Relaxed structures: Fm-3m MgO(100) on Fm-3m PrN(100)

8 cells of MgO(100) on 5 of PrN(100), with [010] along [01-3]; the film is strained by −1.7% and −1.7% in the plane and +1.2% along its normal. The learned potential PET-MAD placed the film on the substrate, for up to three pairs of terminations. DFT then relaxed up to 6 Å on each side of the interface, with the rest of the substrate held and the rest of the film rigid, and the same atoms of each slab alone.

The interface (72 Mg, 45 N, 72 O and 45 Pr atoms), relaxed in r2SCAN+rVV10:
234
Lattice="3.6786 7.3572 0 -7.3572 3.6786 0 0 0 53.76" pbc="T T F"
Pr 0.002 0.002 6.545
Pr -3.677 3.68 6.545
Pr 0.002 3.68 6.545
Pr -3.677 7.359 6.545
Pr 0.002 7.359 6.545
N -1.843 1.831 6.654
N -5.522 5.51 6.654
N -1.843 5.51 6.654
N 1.835 5.51 6.654
N -1.843 9.188 6.654
N -0.002 0.002 9.02
N -3.681 3.681 9.02
N -0.002 3.681 9.02
N -3.681 7.36 9.02
N -0.002 7.36 9.02
Pr -1.838 1.839 9.111
Pr -5.516 5.518 9.111
Pr -1.838 5.518 9.111
Pr 1.841 5.518 9.111
Pr -1.838 9.196 9.111
Pr 0 0 11.744
N -1.839 1.839 11.744
Pr -3.679 3.679 11.744
Pr 0 3.679 11.744
N -5.518 5.518 11.744
N -1.839 5.518 11.744
N 1.839 5.518 11.744
Pr -3.679 7.357 11.744
Pr 0 7.357 11.744
N -1.839 9.197 11.744
N 0 0 14.345
Pr -1.839 1.839 14.345
N -3.679 3.679 14.345
N 0 3.679 14.345
Pr -5.518 5.518 14.345
Pr -1.839 5.518 14.345
Pr 1.839 5.518 14.345
N -3.679 7.357 14.345
N 0 7.357 14.345
Pr -1.839 9.197 14.345
Pr 0 0 16.946
N -1.839 1.839 16.946
Pr -3.679 3.679 16.946
Pr 0 3.679 16.946
N -5.518 5.518 16.946
N -1.839 5.518 16.946
N 1.839 5.518 16.946
Pr -3.679 7.357 16.946
Pr 0 7.357 16.946
N -1.839 9.197 16.946
N 0 0 19.547
Pr -1.839 1.839 19.547
N -3.679 3.679 19.547
N 0 3.679 19.547
Pr -5.518 5.518 19.547
Pr -1.839 5.518 19.547
Pr 1.839 5.518 19.547
N -3.679 7.357 19.547
N 0 7.357 19.547
Pr -1.839 9.197 19.547
Pr 0 0 22.148
N -1.839 1.839 22.148
Pr -3.679 3.679 22.148
Pr 0 3.679 22.148
N -5.518 5.518 22.148
N -1.839 5.518 22.148
N 1.839 5.518 22.148
Pr -3.679 7.357 22.148
Pr 0 7.357 22.148
N -1.839 9.197 22.148
N -0.02 0.015 24.773
Pr -1.846 1.824 24.772
N -3.679 3.662 24.83
N -0.003 3.675 24.822
Pr -5.527 5.53 24.768
Pr -1.835 5.499 24.77
Pr 1.846 5.527 24.771
N 0.023 7.346 24.78
N -3.677 7.374 24.831
Pr -1.838 9.193 24.754
N -1.781 5.481 27.181
N -5.574 5.556 27.184
N -1.834 9.204 27.185
Pr -0.001 0.038 27.308
N -1.909 1.789 27.327
Pr -3.719 3.638 27.292
Pr -0.006 3.674 27.321
N 1.922 5.563 27.295
Pr 0.01 7.307 27.307
Pr -3.65 7.398 27.289
Mg -2.184 1.468 29.86
Mg 2.292 5.908 29.944
O -0.358 0.425 30.034
O 0.466 6.939 30.045
O -4.041 2.344 30.212
O -1.279 3.262 30.208
O 1.403 4.102 30.227
O -3.205 8.7 30.228
Mg 0.575 2.26 30.283
Mg -5.887 3.183 30.289
Mg -0.452 5.104 30.299
Mg -1.359 7.858 30.302
Mg -3.127 4.177 30.42
O -4.961 5.027 30.361
O -2.273 6.015 30.374
Mg -4.107 6.867 30.432
Mg -0.433 0.442 32.338
Mg 0.546 6.929 32.341
O -2.225 1.379 32.374
Mg -4.046 2.289 32.38
O 0.513 2.282 32.377
O -5.93 3.205 32.377
Mg -1.308 3.195 32.38
O -3.141 4.133 32.443
Mg 1.423 4.162 32.385
Mg -5.009 5.04 32.437
O -0.396 5.079 32.382
Mg -2.232 5.999 32.442
O 2.338 5.987 32.358
O -4.099 6.907 32.449
O -1.312 7.839 32.383
Mg -3.193 8.755 32.386
O -0.401 0.458 34.509
Mg -2.235 1.378 34.509
O -4.079 2.301 34.515
Mg 0.512 2.295 34.515
Mg -5.926 3.215 34.515
O -1.314 3.221 34.515
Mg -3.154 4.134 34.528
O 1.43 4.142 34.514
O -5.003 5.055 34.522
Mg -0.397 5.066 34.516
O -2.238 5.986 34.524
Mg 2.35 5.986 34.509
Mg -4.088 6.906 34.529
O 0.517 6.904 34.51
Mg -1.315 7.828 34.516
O -3.164 8.741 34.514
Mg -0.402 0.462 36.638
O -2.241 1.382 36.638
Mg -4.081 2.301 36.638
O 0.518 2.301 36.638
O -5.92 3.221 36.638
Mg -1.322 3.221 36.638
O -3.161 4.141 36.638
Mg 1.437 4.141 36.638
Mg -5 5.061 36.638
O -0.402 5.061 36.638
Mg -2.241 5.98 36.638
O 2.357 5.98 36.638
O -4.081 6.9 36.638
Mg 0.518 6.9 36.638
O -1.322 7.819 36.638
Mg -3.161 8.739 36.638
O -0.402 0.462 38.756
Mg -2.241 1.382 38.756
O -4.081 2.301 38.756
Mg 0.518 2.301 38.756
Mg -5.92 3.221 38.756
O -1.322 3.221 38.756
Mg -3.161 4.141 38.756
O 1.437 4.141 38.756
O -5 5.061 38.756
Mg -0.402 5.061 38.756
O -2.241 5.98 38.756
Mg 2.357 5.98 38.756
Mg -4.081 6.9 38.756
O 0.518 6.9 38.756
Mg -1.322 7.819 38.756
O -3.161 8.739 38.756
Mg -0.402 0.462 40.873
O -2.241 1.382 40.873
Mg -4.081 2.301 40.873
O 0.518 2.301 40.873
O -5.92 3.221 40.873
Mg -1.322 3.221 40.873
O -3.161 4.141 40.873
Mg 1.437 4.141 40.873
Mg -5 5.061 40.873
O -0.402 5.061 40.873
Mg -2.241 5.98 40.873
O 2.357 5.98 40.873
O -4.081 6.9 40.873
Mg 0.518 6.9 40.873
O -1.322 7.819 40.873
Mg -3.161 8.739 40.873
O -0.404 0.462 42.975
Mg -2.243 1.381 42.994
O -4.082 2.301 42.975
Mg 0.516 2.301 42.994
Mg -5.922 3.221 42.994
O -1.324 3.221 42.975
Mg -3.163 4.14 42.994
O 1.435 4.141 42.975
O -5.002 5.06 42.975
Mg -0.404 5.06 42.994
O -2.243 5.98 42.975
Mg 2.355 5.98 42.994
Mg -4.083 6.899 42.994
O 0.516 6.9 42.975
Mg -1.324 7.819 42.994
O -3.163 8.739 42.975
Mg -0.405 0.462 45.107
O -2.245 1.381 45.088
Mg -4.084 2.301 45.107
O 0.514 2.301 45.088
O -5.923 3.221 45.088
Mg -1.325 3.22 45.107
O -3.164 4.141 45.088
Mg 1.434 4.14 45.107
Mg -5.004 5.06 45.107
O -0.405 5.06 45.088
Mg -2.245 5.979 45.107
O 2.354 5.98 45.088
O -4.084 6.899 45.088
Mg 0.514 6.899 45.107
O -1.325 7.819 45.088
Mg -3.164 8.739 45.107
O -0.405 0.462 47.229
Mg -2.245 1.381 47.217
O -4.084 2.301 47.229
Mg 0.514 2.301 47.217
Mg -5.924 3.221 47.217
O -1.325 3.221 47.229
Mg -3.165 4.14 47.217
O 1.434 4.141 47.229
O -5.004 5.06 47.229
Mg -0.406 5.06 47.217
O -2.245 5.98 47.229
Mg 2.353 5.98 47.217
Mg -4.084 6.899 47.217
O 0.514 6.899 47.229
Mg -1.325 7.819 47.217
O -3.164 8.739 47.229

The strained slab of Fm-3m MgO(100) alone (72 Mg and 72 O atoms), relaxed in r2SCAN+rVV10:
144
Lattice="3.6786 7.3572 0 -7.3572 3.6786 0 0 0 30.24" pbc="T T F"
O -0.401 0.459 6.61
Mg -2.241 1.379 6.649
O -4.08 2.298 6.61
Mg 0.518 2.298 6.649
Mg -5.919 3.218 6.649
O -1.321 3.218 6.61
Mg -3.16 4.137 6.649
O 1.438 4.137 6.61
O -5 5.057 6.61
Mg -0.401 5.057 6.649
O -2.241 5.977 6.61
Mg 2.358 5.977 6.649
Mg -4.08 6.896 6.649
O 0.518 6.896 6.61
Mg -1.321 7.816 6.649
O -3.16 8.736 6.61
Mg -0.401 0.459 8.752
O -2.24 1.378 8.759
Mg -4.08 2.298 8.752
O 0.518 2.298 8.759
O -5.919 3.218 8.759
Mg -1.321 3.218 8.752
O -3.16 4.137 8.759
Mg 1.438 4.137 8.752
Mg -4.999 5.057 8.752
O -0.401 5.057 8.759
Mg -2.24 5.977 8.752
O 2.358 5.977 8.759
O -4.08 6.896 8.759
Mg 0.518 6.896 8.752
O -1.321 7.816 8.759
Mg -3.16 8.736 8.752
O -0.401 0.459 10.879
Mg -2.24 1.379 10.88
O -4.08 2.298 10.879
Mg 0.519 2.298 10.88
Mg -5.919 3.218 10.88
O -1.321 3.218 10.879
Mg -3.16 4.137 10.88
O 1.438 4.137 10.879
O -4.999 5.057 10.879
Mg -0.401 5.057 10.88
O -2.24 5.977 10.879
Mg 2.358 5.977 10.88
Mg -4.08 6.896 10.88
O 0.519 6.896 10.879
Mg -1.321 7.816 10.88
O -3.16 8.736 10.879
Mg -0.401 0.459 13.002
O -2.24 1.379 13.002
Mg -4.079 2.298 13.002
O 0.519 2.298 13.002
O -5.919 3.218 13.002
Mg -1.32 3.218 13.002
O -3.16 4.137 13.002
Mg 1.439 4.137 13.002
Mg -4.999 5.057 13.002
O -0.401 5.057 13.002
Mg -2.24 5.977 13.002
O 2.358 5.977 13.002
O -4.079 6.896 13.002
Mg 0.519 6.896 13.002
O -1.32 7.816 13.002
Mg -3.16 8.736 13.002
O -0.401 0.459 15.12
Mg -2.24 1.379 15.12
O -4.079 2.298 15.12
Mg 0.519 2.298 15.12
Mg -5.919 3.218 15.12
O -1.32 3.218 15.12
Mg -3.16 4.137 15.12
O 1.439 4.137 15.12
O -4.999 5.057 15.12
Mg -0.401 5.057 15.12
O -2.24 5.977 15.12
Mg 2.358 5.977 15.12
Mg -4.079 6.896 15.12
O 0.519 6.896 15.12
Mg -1.32 7.816 15.12
O -3.16 8.736 15.12
Mg -0.401 0.459 17.237
O -2.24 1.379 17.237
Mg -4.079 2.298 17.237
O 0.519 2.298 17.237
O -5.919 3.218 17.237
Mg -1.32 3.218 17.237
O -3.16 4.137 17.237
Mg 1.439 4.137 17.237
Mg -4.999 5.057 17.237
O -0.401 5.057 17.237
Mg -2.24 5.977 17.237
O 2.358 5.977 17.237
O -4.079 6.896 17.237
Mg 0.519 6.896 17.237
O -1.32 7.816 17.237
Mg -3.16 8.736 17.237
O -0.403 0.459 19.339
O -4.081 2.298 19.339
O -1.322 3.218 19.339
O 1.437 4.137 19.339
O -5.001 5.057 19.339
O -2.242 5.977 19.339
O 0.517 6.896 19.339
O -3.162 8.736 19.339
Mg -2.242 1.378 19.358
Mg 0.517 2.298 19.358
Mg -5.921 3.217 19.358
Mg -3.162 4.137 19.358
Mg -0.403 5.056 19.358
Mg 2.356 5.976 19.358
Mg -4.081 6.896 19.358
Mg -1.322 7.816 19.358
Mg -0.404 0.458 21.471
O -2.243 1.378 21.452
Mg -4.083 2.297 21.471
O 0.516 2.298 21.452
O -5.922 3.217 21.452
Mg -1.324 3.217 21.471
O -3.163 4.137 21.452
Mg 1.435 4.137 21.471
Mg -5.002 5.056 21.471
O -0.404 5.057 21.452
Mg -2.243 5.976 21.471
O 2.355 5.976 21.452
O -4.083 6.896 21.452
Mg 0.516 6.896 21.471
O -1.324 7.816 21.452
Mg -3.163 8.735 21.471
O -0.404 0.459 23.593
Mg -2.244 1.378 23.58
O -4.083 2.298 23.593
Mg 0.515 2.298 23.58
Mg -5.922 3.217 23.58
O -1.324 3.217 23.593
Mg -3.163 4.137 23.58
O 1.435 4.137 23.593
O -5.002 5.057 23.593
Mg -0.404 5.057 23.58
O -2.243 5.977 23.593
Mg 2.354 5.976 23.58
Mg -4.083 6.896 23.58
O 0.516 6.896 23.593
Mg -1.324 7.816 23.58
O -3.163 8.735 23.593
